Relaxed point defects in SbSnSm2 (R-3m)

Each is one defect in a periodic cell, named by the atoms that it adds and removes. Nearby atoms may have rearranged, and its site needn't be the most stable one. Unless it was free, the lattice is the bulk crystal's, which may come from another functional.

One Sm vacancy (Sb12Sm23Sn12), relaxed in r2SCAN:
47
Lattice="-4.3487 -10.043 7.6897 -4.3487 12.5537 -15.3794 2.1744 -21.3413 7.6897" pbc="T T T"
Sm -4.343 10.019 -13.659
Sn -4.359 7.591 -11.552
Sm -4.308 5.045 -9.579
Sb -4.311 2.489 -7.721
Sb -2.197 -1.268 -7.628
Sm -4.366 -7.515 -5.97
Sm -6.549 -3.781 -5.838
Sm -2.203 -3.823 -5.806
Sm -4.413 0.004 -5.806
Sm -2.154 3.775 -5.81
Sn -6.477 -6.315 -3.862
Sn -4.436 -2.561 -3.836
Sn -2.269 1.246 -3.84
Sn -3.675 -9.654 -3.581
Sn -2.163 -7.005 -3.604
Sm -2.218 -1.281 -1.928
Sm -4.316 -12.453 -1.822
Sm -6.42 -8.809 -1.822
Sm -4.331 -5.118 -1.847
Sb -4.349 -15.021 -0.031
Sb -0.022 -7.545 0.009
Sb -2.191 -3.786 -0.038
Sb -2.188 -11.268 0.07
Sb -4.33 -7.559 0.07
Sm -4.331 -17.565 1.696
Sm -2.156 -13.796 1.88
Sm -4.361 -10.05 1.925
Sm 0.002 -10.027 1.852
Sm -2.159 -6.283 1.852
Sn -2.18 -16.323 3.803
Sn 0.099 -12.514 3.849
Sn -2.14 -8.768 3.844
Sn -4.405 -12.631 3.85
Sn -4.974 -19.712 4.085
Sm -4.423 -22.533 5.843
Sm -2.265 -18.818 5.8
Sm -4.383 -15.149 5.8
Sm 0.024 -15.051 5.776
Sm -2.161 -11.322 5.759
Sb -0.02 -17.551 7.64
Sb -2.163 -13.838 7.64
Sb -4.361 -10.05 7.584
Sb -4.311 -25.086 7.699
Sb -2.2 -21.346 7.651
Sm -2.121 -23.821 9.544
Sn -2.091 -26.297 11.538
Sm -2.188 -28.85 13.449

One Sn vacancy (Sb12Sm24Sn11), relaxed in r2SCAN:
47
Lattice="-4.3487 -10.043 7.6897 -4.3487 12.5537 -15.3794 2.1744 -21.3413 7.6897" pbc="T T T"
Sm -4.343 10.041 -13.496
Sn -4.402 7.494 -11.528
Sm -4.235 5.087 -9.477
Sb -4.388 -4.997 -7.654
Sb -6.522 -1.302 -7.654
Sb -2.22 -1.282 -7.706
Sb -4.352 2.521 -7.707
Sm -4.348 -7.526 -5.806
Sm -6.552 -3.783 -5.78
Sm -2.16 -3.782 -5.791
Sm -4.355 0.021 -5.791
Sm -2.154 3.773 -5.818
Sn -2.115 1.283 -3.852
Sn -4.352 -10.045 -3.829
Sn -6.583 -6.304 -3.838
Sn -2.15 -6.318 -3.845
Sn -4.349 -2.511 -3.845
Sm -4.365 -12.567 -1.872
Sm -6.543 -8.795 -1.872
Sm -4.342 -5.042 -1.899
Sm -2.145 -1.239 -1.909
Sm -2.176 -8.788 -1.847
Sb -4.342 -15.073 -0.018
Sb -2.181 -11.29 0.018
Sb -4.345 -7.542 0.018
Sb -0.011 -7.539 0.021
Sb -2.176 -3.719 -0.036
Sm -4.348 -17.575 1.847
Sm -4.462 -10.108 1.788
Sm 0.108 -10.111 1.778
Sm -2.179 -6.15 1.778
Sm -2.158 -13.795 1.872
Sn -4.373 -20.044 3.845
Sn -2.171 -16.318 3.829
Sn -4.295 -12.516 3.838
Sn -0.035 -12.493 3.845
Sm -4.363 -22.581 5.791
Sm -2.175 -18.836 5.806
Sm -4.354 -15.062 5.806
Sm -0.006 -15.068 5.789
Sm -2.17 -11.425 5.911
Sb -4.303 -25.081 7.706
Sb -2.135 -21.366 7.654
Sb -4.338 -10.037 7.668
Sm -2.169 -23.849 9.591
Sn -2.139 -26.424 11.535
Sm -2.282 -28.806 13.601

One Sb vacancy (Sb11Sm24Sn12), relaxed in r2SCAN:
47
Lattice="-4.3487 -10.043 7.6897 -4.3487 12.5537 -15.3794 2.1744 -21.3413 7.6897" pbc="T T T"
Sm -4.347 9.887 -13.36
Sn -4.368 7.424 -11.492
Sm -4.395 4.995 -9.489
Sb -4.409 2.488 -7.655
Sb -2.174 6.277 -7.69
Sm -6.555 -3.784 -5.857
Sm -2.194 -3.769 -5.804
Sm -4.361 -0.016 -5.804
Sm -2.153 3.773 -5.821
Sm -4.483 -7.453 -5.67
Sn -4.342 -10.039 -3.856
Sn -2.182 -6.287 -3.851
Sn -4.446 -2.567 -3.88
Sn -6.626 -6.239 -3.803
Sn -2.162 1.257 -3.839
Sm -2.305 -1.331 -2.04
Sm -4.34 -12.558 -1.851
Sm -6.523 -8.778 -1.851
Sm -2.184 -8.793 -1.882
Sm -4.366 -5.036 -1.869
Sb -4.399 -15.106 0.035
Sb -6.506 -11.288 0.02
Sb -2.176 -11.295 0
Sb -4.347 -7.536 0
Sb -0.017 -7.542 -0.02
Sb -2.125 -3.725 -0.035
Sm -2.158 -13.794 1.869
Sm 0 -10.053 1.851
Sm -4.339 -10.038 1.882
Sm -2.183 -6.272 1.851
Sm -4.219 -17.5 2.04
Sn -4.361 -20.087 3.839
Sn 0.103 -12.591 3.803
Sn -2.077 -16.264 3.88
Sn -4.341 -12.544 3.851
Sn -2.181 -8.792 3.856
Sm -2.04 -11.378 5.67
Sm -4.37 -22.604 5.821
Sm -2.162 -18.815 5.804
Sm -4.329 -15.061 5.804
Sm 0.031 -15.046 5.857
Sb -2.114 -21.319 7.655
Sb 0.028 -17.623 7.69
Sb -2.202 -13.761 7.69
Sm -2.128 -23.825 9.489
Sn -2.155 -26.255 11.492
Sm -2.176 -28.718 13.36
